Relaxed structures: C2/c LuNbO4(010) on Pnma LaBO3(101)

2 cells of LuNbO4(010) on 1 of LaBO3(101), with [101] along [010]; the film is strained by +3.3% and −3.6% in the plane and +0.1% along its normal. The learned potential PET-MAD placed the film on the substrate, for up to three pairs of terminations. DFT then relaxed up to 6 Å on each side of the interface, with the rest of the substrate held and the rest of the film rigid, and the same atoms of each slab alone.

The interface (16 B, 16 La, 16 Lu, 16 Nb and 112 O atoms), relaxed in r2SCAN+rVV10:
176
Lattice="5.1083 0 0 0 10.0764 0 0 0 53.76" pbc="T T F"
O 2.606 9.908 6.886
O 5.049 9.9 6.88
B 3.83 0.333 7.224
La 1.274 1.937 7.35
O 0.097 4.09 7.686
O 2.449 4.072 7.713
B 1.275 4.732 7.945
O 3.836 1.513 7.978
La 1.276 8.255 7.999
O 1.282 5.943 8.618
O 3.832 7.54 8.553
La 3.829 5.213 9.376
B 3.832 8.566 9.454
O 1.279 1.774 9.637
O 2.65 9.143 9.863
O 5.015 9.141 9.861
B 1.279 2.987 10.31
La 3.833 1.369 10.4
O 0.093 3.537 10.703
O 2.465 3.531 10.716
O 2.644 6.494 11.531
O 5.018 6.494 11.531
La 1.278 8.622 11.888
B 3.831 7.037 11.96
O 0.091 0.855 12.374
O 2.463 0.855 12.374
La 1.277 4.754 12.674
O 3.831 8.205 12.678
B 1.277 1.437 12.757
O 3.831 4.145 13.368
O 1.277 2.506 13.615
B 3.831 5.214 14.226
La 3.831 1.897 14.309
O 1.277 8.523 14.304
O 2.645 5.797 14.608
O 5.018 5.797 14.608
B 1.277 9.69 15.023
La 3.831 8.074 15.111
O 0.091 0.17 15.443
O 2.463 0.17 15.443
O 2.645 3.136 16.285
O 5.018 3.136 16.285
La 1.277 5.308 16.617
B 3.831 3.692 16.705
O 0.091 7.585 17.12
O 2.463 7.585 17.12
La 1.277 1.408 17.419
O 3.831 4.859 17.424
B 1.277 8.168 17.502
O 3.831 0.799 18.113
O 1.277 9.237 18.36
B 3.831 1.868 18.971
O 1.277 5.177 19.049
La 3.831 8.628 19.054
O 2.645 2.451 19.354
O 5.018 2.451 19.354
B 1.268 6.328 19.777
La 3.853 4.705 19.889
O 0.076 6.888 20.168
O 2.448 6.872 20.239
O 2.647 9.891 20.851
O 5.005 9.836 21.169
B 3.783 0.349 21.398
La 1.27 1.993 21.395
O 0.222 4.311 21.895
O 3.75 1.558 22.048
O 2.602 4.228 22.008
La 1.303 8.095 22.126
B 1.416 4.825 22.352
O 4.037 7.534 23.008
O 1.412 5.892 23.216
O 2.623 9.339 23.566
O 1.17 2.037 23.831
B 3.754 8.605 23.83
La 4.034 5.382 23.902
La 3.663 1.22 24.453
O 4.599 9.053 24.802
B 1.113 2.793 24.98
O 0.092 3.714 25.172
O 2.198 2.627 25.875
O 2.822 5.18 26.009
O 0.35 6.862 26.033
O 2.519 9.949 26.264
O 5.034 1.516 26.367
Lu 4.207 8.559 27.013
Lu 4.014 3.467 27.13
Nb 1.535 6.001 27.122
Nb 1.529 1.009 27.302
O 2.821 7.174 27.906
O 0.317 4.839 28.025
O 0.375 9.832 28.192
O 2.856 2.02 28.276
O 2.835 4.563 28.721
O 0.335 7.386 28.685
O 0.347 2.398 28.777
O 2.913 9.54 28.799
Nb 1.591 8.502 29.635
Nb 1.621 3.455 29.703
Lu 4.154 0.929 29.819
Lu 4.166 5.982 29.754
O 2.496 7.188 30.639
O 0.695 4.748 30.693
O 0.718 9.753 30.734
O 2.513 2.218 30.786
O 5.048 2.201 31.456
O 3.272 4.716 31.458
O 5.048 7.239 31.456
O 3.272 9.754 31.458
Lu 1.606 0.939 32.395
Lu 1.606 5.977 32.395
Nb 4.16 3.458 32.507
Nb 4.16 8.496 32.507
O 2.886 2.411 33.438
O 0.328 4.501 33.432
O 2.886 7.449 33.438
O 0.328 9.54 33.432
O 0.326 1.982 34.096
O 2.888 4.93 34.09
O 0.326 7.021 34.096
O 2.888 9.968 34.09
Nb 4.159 0.938 35.024
Nb 4.159 5.976 35.024
Lu 1.608 3.457 35.134
Lu 1.608 8.495 35.134
O 3.273 2.199 36.071
O 5.047 4.716 36.071
O 3.273 7.237 36.071
O 5.047 9.755 36.071
O 0.718 2.196 36.82
O 2.494 4.72 36.818
O 0.718 7.235 36.82
O 2.494 9.758 36.818
Lu 4.16 3.458 37.758
Lu 4.16 8.496 37.758
Nb 1.606 0.939 37.869
Nb 1.606 5.977 37.869
O 2.882 1.982 38.794
O 0.332 4.93 38.8
O 2.882 7.021 38.794
O 0.332 9.968 38.8
O 0.334 2.41 39.453
O 2.88 4.502 39.459
O 0.334 7.449 39.453
O 2.88 9.54 39.459
Nb 1.605 3.457 40.386
Nb 1.605 8.495 40.386
Lu 4.162 0.938 40.497
Lu 4.162 5.976 40.497
O 2.493 2.197 41.433
O 0.719 4.718 41.433
O 2.493 7.236 41.433
O 0.719 9.756 41.433
O 5.065 2.17 42.218
O 3.256 4.746 42.223
O 5.065 7.208 42.218
O 3.256 9.785 42.223
Lu 1.605 0.94 43.161
Nb 4.161 3.457 43.23
Lu 1.605 5.978 43.161
Nb 4.161 8.495 43.23
O 0.336 4.47 44.15
O 0.336 9.508 44.15
O 2.879 2.445 44.152
O 2.879 7.483 44.152
O 0.348 1.993 44.934
O 2.865 4.923 44.937
O 0.348 7.031 44.934
O 2.865 9.962 44.937
Lu 1.604 3.459 45.848
Lu 1.604 8.498 45.848
Nb 4.159 0.941 45.854
Nb 4.159 5.98 45.854
O 3.104 2.096 46.823
O 0.113 4.831 46.822
O 3.104 7.134 46.823
O 0.113 9.869 46.822

The strained slab of C2/c LuNbO4(010) alone (16 Lu, 16 Nb and 64 O atoms), relaxed in r2SCAN+rVV10:
96
Lattice="5.1083 0 0 0 10.0764 0 0 0 34.56" pbc="T T F"
O 0.549 2.098 6.966
O 2.645 4.811 6.966
O 0.549 7.136 6.966
O 2.645 9.849 6.966
Nb 1.597 0.935 7.925
Lu 4.151 3.454 7.949
Nb 1.597 5.973 7.925
Lu 4.151 8.492 7.949
O 2.91 1.98 8.838
O 0.284 4.928 8.837
O 2.91 7.018 8.838
O 0.283 9.966 8.837
O 0.311 2.449 9.614
O 2.884 4.456 9.615
O 0.311 7.488 9.614
O 2.884 9.494 9.615
Nb 1.597 3.453 10.544
Nb 1.597 8.491 10.544
Lu 4.151 0.934 10.583
Lu 4.151 5.973 10.583
O 2.506 2.153 11.535
O 0.689 4.755 11.533
O 2.506 7.191 11.535
O 0.689 9.793 11.533
O 5.039 2.196 12.291
O 3.264 4.711 12.293
O 5.039 7.235 12.291
O 3.264 9.749 12.293
Lu 1.598 0.934 13.231
Lu 1.598 5.972 13.231
Nb 4.151 3.453 13.342
Nb 4.151 8.491 13.342
O 2.878 2.406 14.273
O 0.32 4.497 14.267
O 2.878 7.444 14.273
O 0.32 9.535 14.267
O 0.318 1.978 14.931
O 2.88 4.925 14.926
O 0.318 7.016 14.931
O 2.88 9.963 14.926
Nb 4.151 0.933 15.86
Nb 4.151 5.971 15.86
Lu 1.599 3.452 15.97
Lu 1.599 8.491 15.97
O 3.265 2.194 16.906
O 5.039 4.712 16.906
O 3.265 7.232 16.906
O 5.039 9.75 16.906
O 0.71 2.192 17.656
O 2.485 4.716 17.653
O 0.71 7.23 17.656
O 2.485 9.754 17.653
Lu 4.152 3.453 18.593
Lu 4.152 8.491 18.593
Nb 1.597 0.934 18.705
Nb 1.597 5.972 18.705
O 2.874 1.978 19.63
O 0.324 4.925 19.636
O 2.874 7.016 19.63
O 0.324 9.963 19.636
O 0.326 2.406 20.288
O 2.872 4.497 20.294
O 0.326 7.444 20.288
O 2.872 9.535 20.294
Nb 1.597 3.452 21.222
Nb 1.597 8.491 21.222
Lu 4.153 0.933 21.332
Lu 4.153 5.971 21.332
O 2.485 2.193 22.268
O 0.711 4.713 22.268
O 2.485 7.231 22.268
O 0.711 9.751 22.268
O 5.057 2.165 23.053
O 3.248 4.742 23.058
O 5.057 7.203 23.053
O 3.248 9.78 23.058
Lu 1.597 0.935 23.996
Lu 1.597 5.973 23.996
Nb 4.153 3.453 24.065
Nb 4.153 8.491 24.065
O 2.871 2.44 24.987
O 0.327 4.465 24.985
O 2.871 7.479 24.987
O 0.327 9.504 24.985
O 0.34 1.988 25.769
O 2.857 4.919 25.772
O 0.34 7.026 25.769
O 2.857 9.957 25.772
Nb 4.151 0.937 26.69
Lu 1.595 3.455 26.683
Nb 4.151 5.975 26.69
Lu 1.595 8.493 26.683
O 3.096 2.091 27.658
O 0.104 4.826 27.658
O 3.096 7.129 27.658
O 0.104 9.865 27.658
